Relaxed structures: C2/c BiVO4(11-1) on P63/mmc AgAlO2(11-20)

2 cells of BiVO4(11-1) on 1 of AgAlO2(11-20), with [101] along [1-100]; the film is strained by −2.9% and −3.3% in the plane and +3.8% along its normal. The learned potential PET-MAD placed the film on the substrate, for up to three pairs of terminations. DFT then relaxed up to 6 Å on each side of the interface, with the rest of the substrate held and the rest of the film rigid, and the same atoms of each slab alone.

The interface (26 Ag, 26 Al, 16 Bi, 116 O and 16 V atoms), relaxed in r2SCAN+rVV10:
200
Lattice="4.9696 0 0 0 12.2236 0 0 0 50.4" pbc="T T F"
Ag 3.475 3.053 6.508
Ag 1.503 9.163 6.51
O 3.514 0.934 6.57
O 3.511 5.17 6.575
O 1.46 7.045 6.571
O 1.459 11.281 6.577
Al 0.001 6.108 6.873
Al 0.001 12.221 6.874
Al 2.485 6.11 7.929
Al 2.485 12.222 7.928
Ag 0.902 3.055 8.005
Ag 4.072 9.167 8.004
O 0.892 0.98 8.091
O 0.891 5.129 8.092
O 4.079 7.09 8.09
O 4.079 11.242 8.093
Al 4.969 0 9.549
O 3.331 0.947 9.473
Ag 3.35 3.056 9.455
O 3.33 5.163 9.475
Al 4.969 6.112 9.549
O 1.64 7.058 9.473
Ag 1.623 9.167 9.455
O 1.639 11.276 9.474
Al 2.484 0.001 10.902
O 0.833 0.955 10.937
Ag 0.843 3.057 10.91
O 0.832 5.155 10.937
Al 2.485 6.112 10.902
O 4.137 7.067 10.938
Ag 4.129 9.168 10.91
O 4.136 11.268 10.938
Al 0 0 12.357
O 3.313 0.954 12.357
Ag 3.313 3.056 12.357
O 3.313 5.158 12.357
Al 0 6.112 12.357
O 1.657 7.065 12.357
Ag 1.657 9.168 12.357
O 1.657 11.27 12.357
Al 2.485 0 13.791
O 0.828 0.954 13.791
Ag 0.828 3.056 13.791
O 0.828 5.158 13.791
Al 2.485 6.112 13.791
O 4.141 7.065 13.791
Ag 4.141 9.168 13.791
O 4.141 11.27 13.791
Al 0 0 15.226
O 3.313 0.954 15.226
Ag 3.313 3.056 15.226
O 3.313 5.158 15.226
Al 0 6.112 15.226
O 1.657 7.065 15.226
Ag 1.657 9.168 15.226
O 1.657 11.27 15.226
Al 2.485 0 16.661
O 0.828 0.954 16.661
Ag 0.828 3.056 16.661
O 0.828 5.158 16.661
Al 2.485 6.112 16.661
O 4.141 7.065 16.661
Ag 4.141 9.168 16.661
O 4.141 11.27 16.661
Al 0 0 18.095
O 3.313 0.954 18.095
Ag 3.313 3.056 18.095
O 3.313 5.158 18.095
Al 0 6.112 18.095
O 1.657 7.065 18.095
Ag 1.657 9.168 18.095
O 1.657 11.27 18.095
O 0.77 0.944 19.539
O 0.893 5.148 19.518
Al 2.545 6.103 19.53
O 4.2 7.058 19.541
O 4.076 11.257 19.51
Al 2.426 12.216 19.525
Ag 0.838 3.047 19.561
Ag 4.132 9.158 19.561
Al 0.125 6.087 20.939
Al 4.84 12.198 20.929
O 3.191 0.921 20.971
Ag 3.337 3.03 21.029
O 3.452 5.138 20.953
O 1.777 7.034 20.985
Ag 1.631 9.138 21.03
O 1.512 11.243 20.962
O 3.894 11.163 22.331
O 0.632 0.888 22.427
O 1.07 5.06 22.355
Al 2.687 6.071 22.408
O 4.346 7.008 22.436
Al 2.278 12.188 22.396
Ag 0.874 2.971 22.496
Ag 4.093 9.082 22.497
O 3.205 0.944 23.749
Al 0.294 5.914 23.716
Al 4.661 12.019 23.694
O 3.585 5.161 23.796
O 1.797 7.04 23.828
O 1.346 11.298 23.878
Ag 3.436 3.074 23.98
Ag 1.565 9.176 23.995
O 3.895 11.287 25.263
O 0.634 5.31 25.411
O 4.31 8.547 25.409
O 1.483 2.759 25.543
Bi 2.188 0.415 25.696
Bi 3.066 6.591 25.698
O 3.964 1.702 26.371
V 4.376 9.968 26.402
V 1.137 4.04 26.55
O 1.7 7.894 26.76
O 0.923 10.614 26.914
O 2.622 4.7 27.157
O 3.427 9.818 27.727
O 0.259 3.454 27.914
O 4.956 6.212 27.915
O 2.867 0.123 27.978
V 3.934 1.459 28.061
V 1.176 7.37 28.281
O 0.36 0.775 28.891
O 3.033 2.548 29.053
O 0.561 8.716 29.12
Bi 1.426 11.009 29.103
Bi 3.736 4.816 29.215
O 2.549 6.81 29.174
Bi 1.308 2.225 30.634
O 2.476 0.288 30.719
O 0.009 6.409 30.706
Bi 3.764 8.36 30.667
O 1.921 4.526 30.948
O 4.419 10.683 30.897
O 4.423 3.571 31.409
O 1.939 9.683 31.409
V 1.214 5.832 31.787
V 3.699 11.944 31.787
O 0.013 0.831 32.07
O 2.498 6.943 32.07
O 2.451 2.153 32.682
O 4.936 8.264 32.682
V 3.743 3.257 32.961
V 1.258 9.368 32.961
O 0.535 5.514 33.339
O 3.02 11.625 33.339
O 3.001 4.552 33.779
O 0.516 10.664 33.779
O 0.012 2.747 34.062
O 2.497 8.859 34.062
Bi 1.236 0.732 34.165
Bi 3.721 6.844 34.165
Bi 1.239 4.248 35.432
Bi 3.724 10.36 35.432
O 2.46 2.23 35.543
O 4.944 8.342 35.543
O 4.446 0.427 35.815
O 1.961 6.539 35.815
O 4.425 5.569 36.262
O 1.94 11.68 36.262
V 3.701 1.717 36.64
V 1.216 7.829 36.64
O 0.014 2.828 36.923
O 2.499 8.94 36.923
O 2.452 4.15 37.535
O 4.937 10.261 37.535
V 3.744 5.254 37.814
V 1.259 11.366 37.814
O 3.021 1.399 38.191
O 0.537 7.511 38.191
O 0.518 0.437 38.632
O 3.002 6.549 38.632
O 4.943 4.685 38.907
O 2.458 10.797 38.907
Bi 1.212 2.717 38.986
Bi 3.697 8.829 38.986
Bi 3.668 0.163 40.327
Bi 1.183 6.275 40.327
O 2.518 4.25 40.361
O 0.033 10.362 40.361
O 4.396 2.327 40.656
O 1.911 8.439 40.656
O 1.903 1.338 41.248
O 4.388 7.45 41.248
V 3.675 3.663 41.456
V 1.19 9.774 41.456
O 0.075 4.732 41.777
O 2.559 10.844 41.777
O 4.683 0.065 42.436
O 2.199 6.177 42.436
V 1.105 1.118 42.777
V 3.59 7.23 42.777
O 2.923 3.466 42.94
O 0.438 9.578 42.94
O 0.484 2.527 43.475
O 2.969 8.639 43.475
Bi 1.117 4.664 43.674
Bi 3.602 10.776 43.674
O 2.025 0.302 43.906
O 4.51 6.414 43.906

The strained slab of C2/c BiVO4(11-1) alone (16 Bi, 64 O and 16 V atoms), relaxed in r2SCAN+rVV10:
96
Lattice="4.9696 0 0 0 12.2236 0 0 0 32" pbc="T T F"
O 0.445 4.633 6.9
O 2.931 10.746 6.901
Bi 1.336 0.284 7.136
Bi 3.821 6.395 7.136
O 1.991 2.413 7.344
O 4.475 8.524 7.344
O 4.516 1.479 7.851
O 2.032 7.591 7.851
V 1.367 3.826 8.034
V 3.853 9.938 8.034
O 2.764 4.876 8.368
O 0.28 10.988 8.368
O 2.386 0.218 9.021
O 4.871 6.33 9.022
V 3.756 1.292 9.34
V 1.272 7.404 9.34
O 0.556 3.609 9.56
O 3.041 9.722 9.559
O 3.035 2.629 10.145
O 0.551 8.741 10.145
O 4.908 0.695 10.433
O 2.424 6.807 10.433
Bi 3.777 4.786 10.486
Bi 1.293 10.898 10.486
Bi 1.254 2.243 11.808
Bi 3.739 8.355 11.808
O 2.493 0.272 11.893
O 0.009 6.383 11.893
O 1.933 4.492 12.198
O 4.417 10.604 12.198
O 4.424 3.561 12.607
O 1.939 9.673 12.607
V 1.215 5.821 12.984
V 3.7 11.933 12.984
O 0.013 0.821 13.268
O 2.498 6.933 13.268
O 2.451 2.142 13.88
O 4.936 8.254 13.88
V 3.743 3.246 14.159
V 1.258 9.358 14.159
O 0.535 5.503 14.536
O 3.02 11.615 14.536
O 3.001 4.541 14.976
O 0.516 10.653 14.976
O 0.012 2.736 15.259
O 2.497 8.848 15.259
Bi 1.236 0.722 15.362
Bi 3.721 6.833 15.362
Bi 1.239 4.237 16.63
Bi 3.724 10.349 16.63
O 2.46 2.219 16.741
O 4.945 8.331 16.741
O 4.446 0.417 17.013
O 1.961 6.529 17.013
O 4.425 5.558 17.46
O 1.94 11.67 17.46
V 3.701 1.706 17.837
V 1.216 7.818 17.837
O 0.014 2.818 18.121
O 2.499 8.93 18.121
O 2.452 4.139 18.733
O 4.937 10.251 18.733
V 3.744 5.243 19.012
V 1.26 11.355 19.012
O 3.022 1.388 19.389
O 0.537 7.5 19.389
O 0.518 0.427 19.829
O 3.003 6.538 19.829
O 4.943 4.675 20.105
O 2.458 10.787 20.105
Bi 1.212 2.707 20.183
Bi 3.697 8.819 20.183
Bi 3.668 0.152 21.524
Bi 1.183 6.264 21.524
O 2.518 4.24 21.559
O 0.033 10.351 21.559
O 4.396 2.317 21.854
O 1.912 8.428 21.854
O 1.904 1.327 22.445
O 4.388 7.439 22.445
V 3.675 3.652 22.654
V 1.19 9.764 22.654
O 0.075 4.722 22.974
O 2.56 10.834 22.974
O 4.684 0.054 23.634
O 2.199 6.166 23.634
V 1.105 1.107 23.974
V 3.59 7.219 23.974
O 2.923 3.455 24.137
O 0.438 9.567 24.137
O 0.484 2.517 24.672
O 2.969 8.628 24.672
Bi 1.117 4.653 24.871
Bi 3.602 10.765 24.871
O 2.026 0.291 25.104
O 4.51 6.403 25.104
